Relaxed structures from a DFT study of these cases:
- W (Im-3m)
- pseudomorphic W on Fe(100)

They can include metastable forms and reference structures, such as a clean host or a free molecule. Learned potentials proposed many of the starting structures, and made any amorphous part.

Whole layers (Fe10W, net moment 27 μB), relaxed in r2SCAN+rVV10 with the first 2 atoms held:
11
Lattice="2.8548 0 0 0 2.8548 0 0 0 34.8" pbc="T T F"
Fe 0 0 2
Fe 1.427 1.427 3.427
Fe 0 0 4.868
Fe 1.427 1.427 6.301
Fe 0 0 7.726
Fe 1.427 1.427 9.156
Fe 0 0 10.59
Fe 1.427 1.427 12.009
Fe 0 0 13.458
Fe 1.427 1.427 14.884
W 0 0 16.398

Whole layers (Fe10W, net moment 21.7 μB), relaxed in PBEsol with the first 2 atoms held:
11
Lattice="2.7866 0 0 0 2.7866 0 0 0 33.9686" pbc="T T F"
Fe 0 0 1.952
Fe 1.393 1.393 3.346
Fe 0 0 4.763
Fe 1.393 1.393 6.152
Fe 0 0 7.545
Fe 1.393 1.393 8.938
Fe 0 0 10.331
Fe 1.393 1.393 11.712
Fe 0 0 13.119
Fe 1.393 1.393 14.515
W 0 0 16.081

Whole layers (Fe10W, net moment 22.4 μB), relaxed in rev-vdW-DF2 with the first 2 atoms held:
11
Lattice="2.8129 0 0 0 2.8129 0 0 0 34.2891" pbc="T T F"
Fe 0 0 1.971
Fe 1.406 1.406 3.377
Fe 0 0 4.815
Fe 1.406 1.406 6.223
Fe 0 0 7.628
Fe 1.406 1.406 9.033
Fe 0 0 10.44
Fe 1.407 1.407 11.836
Fe 0 0 13.257
Fe 1.407 1.407 14.671
W 0 0 16.235

Whole layers (Fe10W, net moment 23.9 μB), relaxed in RPBE with the first 2 atoms held:
11
Lattice="2.8608 0 0 0 2.8608 0 0 0 34.8731" pbc="T T F"
Fe 0 0 2.004
Fe 1.43 1.43 3.435
Fe 0 0 4.91
Fe 1.43 1.43 6.358
Fe 0 0 7.795
Fe 1.43 1.43 9.227
Fe 0 0 10.662
Fe 1.43 1.43 12.09
Fe 0 0 13.545
Fe 1.43 1.43 14.996
W 0 0 16.545

Whole layers (Fe10W2, net moment 21.3 μB), relaxed in PBEsol with the first 2 atoms held:
12
Lattice="2.7866 0 0 0 2.7866 0 0 0 33.9686" pbc="T T F"
Fe 0 0 1.952
Fe 1.393 1.393 3.346
Fe 0 0 4.764
Fe 1.393 1.393 6.152
Fe 0 0 7.545
Fe 1.393 1.393 8.938
Fe 0 0 10.333
Fe 1.393 1.393 11.714
Fe 0 0 13.124
Fe 1.393 1.393 14.507
W 0 0 16.139
W 1.393 1.393 18.204

Whole layers (Fe10W2, net moment 22 μB), relaxed in rev-vdW-DF2 with the first 2 atoms held:
12
Lattice="2.8129 0 0 0 2.8129 0 0 0 34.2891" pbc="T T F"
Fe 0 0 1.971
Fe 1.406 1.406 3.377
Fe 0 0 4.815
Fe 1.406 1.406 6.223
Fe 0 0 7.628
Fe 1.406 1.406 9.033
Fe 0 0 10.441
Fe 1.406 1.406 11.839
Fe 0 0 13.261
Fe 1.406 1.406 14.662
W 0 0 16.288
W 1.406 1.406 18.349

Whole layers (Fe10W2, net moment 23.2 μB), relaxed in RPBE with the first 2 atoms held:
12
Lattice="2.8608 0 0 0 2.8608 0 0 0 34.8731" pbc="T T F"
Fe 0 0 2.004
Fe 1.43 1.43 3.435
Fe 0 0 4.911
Fe 1.43 1.43 6.359
Fe 0 0 7.795
Fe 1.43 1.43 9.227
Fe 0 0 10.662
Fe 1.43 1.43 12.092
Fe 0 0 13.544
Fe 1.43 1.43 14.985
W 0 0 16.592
W 1.43 1.43 18.622

Whole layers (Fe10W2, net moment 26 μB), relaxed in r2SCAN+rVV10 with the first 2 atoms held:
12
Lattice="2.8548 0 0 0 2.8548 0 0 0 34.8" pbc="T T F"
Fe 0 0 2
Fe 1.427 1.427 3.427
Fe 0 0 4.868
Fe 1.427 1.427 6.301
Fe 0 0 7.729
Fe 1.427 1.427 9.154
Fe 0 0 10.589
Fe 1.427 1.427 12.011
Fe 0 0 13.453
Fe 1.427 1.427 14.879
W 0 0 16.443
W 1.427 1.427 18.428

Whole layers (Fe10W3, net moment 26.1 μB), relaxed in r2SCAN+rVV10 with the first 2 atoms held:
13
Lattice="2.8548 0 0 0 2.8548 0 0 0 34.8" pbc="T T F"
Fe 0 0 2
Fe 1.427 1.427 3.427
Fe 0 0 4.866
Fe 1.427 1.427 6.297
Fe 0 0 7.723
Fe 1.427 1.427 9.146
Fe 0 0 10.576
Fe 1.427 1.427 11.996
Fe 0 0 13.441
Fe 1.427 1.427 14.861
W 0 0 16.429
W 1.427 1.427 18.44
W 0 0 20.441

Whole layers (Fe10W3, net moment 21.5 μB), relaxed in PBEsol with the first 2 atoms held:
13
Lattice="2.7866 0 0 0 2.7866 0 0 0 33.9686" pbc="T T F"
Fe 0 0 1.952
Fe 1.393 1.393 3.346
Fe 0 2.786 4.764
Fe 1.393 1.393 6.152
Fe 2.786 2.786 7.545
Fe 1.392 1.392 8.938
Fe 2.786 2.785 10.333
Fe 1.392 1.392 11.716
Fe 2.785 2.785 13.128
Fe 1.392 1.392 14.523
W 0.008 0.008 16.142
W 1.455 1.454 18.27
W 0.425 0.424 20.367

Whole layers (Fe10W3, net moment 22.2 μB), relaxed in rev-vdW-DF2 with the first 2 atoms held:
13
Lattice="2.8129 0 0 0 2.8129 0 0 0 34.2891" pbc="T T F"
Fe 0 0 1.971
Fe 1.406 1.406 3.377
Fe 2.812 2.812 4.815
Fe 1.405 1.405 6.224
Fe 2.811 2.81 7.629
Fe 1.404 1.403 9.034
Fe 2.81 2.81 10.441
Fe 1.404 1.403 11.839
Fe 2.809 2.808 13.265
Fe 1.403 1.402 14.677
W 0.005 0.004 16.288
W 1.459 1.458 18.42
W 0.441 0.44 20.519

Whole layers (Fe10W3, net moment 23.4 μB), relaxed in RPBE with the first 2 atoms held:
13
Lattice="2.8608 0 0 0 2.8608 0 0 0 34.8731" pbc="T T F"
Fe 0 0 2.004
Fe 1.43 1.43 3.435
Fe 0 0.001 4.911
Fe 1.431 1.432 6.36
Fe 0 0.002 7.797
Fe 1.431 1.433 9.229
Fe 0.001 0.004 10.664
Fe 1.432 1.435 12.094
Fe 0.001 0.005 13.556
Fe 1.434 1.437 15.002
W 0.01 0.014 16.605
W 1.516 1.52 18.716
W 0.443 0.446 20.768

Whole layers (Fe10W3, net moment 26 μB), relaxed in r2SCAN+rVV10 with the first 2 atoms held:
13
Lattice="2.8548 0 0 0 2.8548 0 0 0 34.8" pbc="T T F"
Fe 0 0 2
Fe 1.427 1.427 3.427
Fe 0 0 4.867
Fe 1.427 1.427 6.299
Fe 0 2.854 7.725
Fe 1.427 1.427 9.15
Fe 0.001 0.001 10.581
Fe 1.43 1.43 12
Fe 0.005 0.004 13.449
Fe 1.437 1.437 14.866
W 0.018 0.017 16.437
W 1.57 1.569 18.469
W 0.442 0.441 20.431

Whole layers (Fe10W, net moment 26.7 μB), relaxed in r2SCAN+rVV10 with the first 2 atoms held:
11
Lattice="2.8548 0 0 0 2.8548 0 0 0 34.8" pbc="T T F"
Fe 0 0 2
Fe 1.427 1.427 3.427
Fe 0 0 4.862
Fe 1.427 1.427 6.288
Fe 0 0 7.712
Fe 1.427 1.427 9.13
Fe 0 0 10.564
Fe 1.427 1.427 11.999
Fe 0 0 13.396
W 1.427 1.427 15.038
Fe 0 0 16.642

Whole layers (Fe10W, net moment 21.4 μB), relaxed in PBEsol with the first 2 atoms held:
11
Lattice="2.7866 0 0 0 2.7866 0 0 0 33.9686" pbc="T T F"
Fe 0 0 1.952
Fe 1.393 1.393 3.346
Fe 0 0 4.762
Fe 1.393 1.393 6.156
Fe 0 0 7.543
Fe 1.393 1.393 8.945
Fe 0 0 10.324
Fe 1.393 1.393 11.736
Fe 0 0 13.12
W 1.393 1.393 14.771
Fe 0 0 16.311

Whole layers (Fe10W, net moment 22.1 μB), relaxed in rev-vdW-DF2 with the first 2 atoms held:
11
Lattice="2.8129 0 0 0 2.8129 0 0 0 34.2891" pbc="T T F"
Fe 0 0 1.971
Fe 1.406 1.406 3.377
Fe 0 0 4.815
Fe 1.406 1.406 6.226
Fe 0 0 7.626
Fe 1.406 1.406 9.038
Fe 0 0 10.434
Fe 1.406 1.406 11.858
Fe 0 0 13.255
W 1.406 1.406 14.903
Fe 0 0 16.457

Whole layers (Fe10W, net moment 23.5 μB), relaxed in RPBE with the first 2 atoms held:
11
Lattice="2.8608 0 0 0 2.8608 0 0 0 34.8731" pbc="T T F"
Fe 0 0 2.004
Fe 1.43 1.43 3.435
Fe 0 0 4.912
Fe 1.43 1.43 6.36
Fe 0 0 7.798
Fe 1.43 1.43 9.232
Fe 0 0 10.668
Fe 1.43 1.43 12.121
Fe 0 0 13.546
W 1.43 1.43 15.191
Fe 0 0 16.766
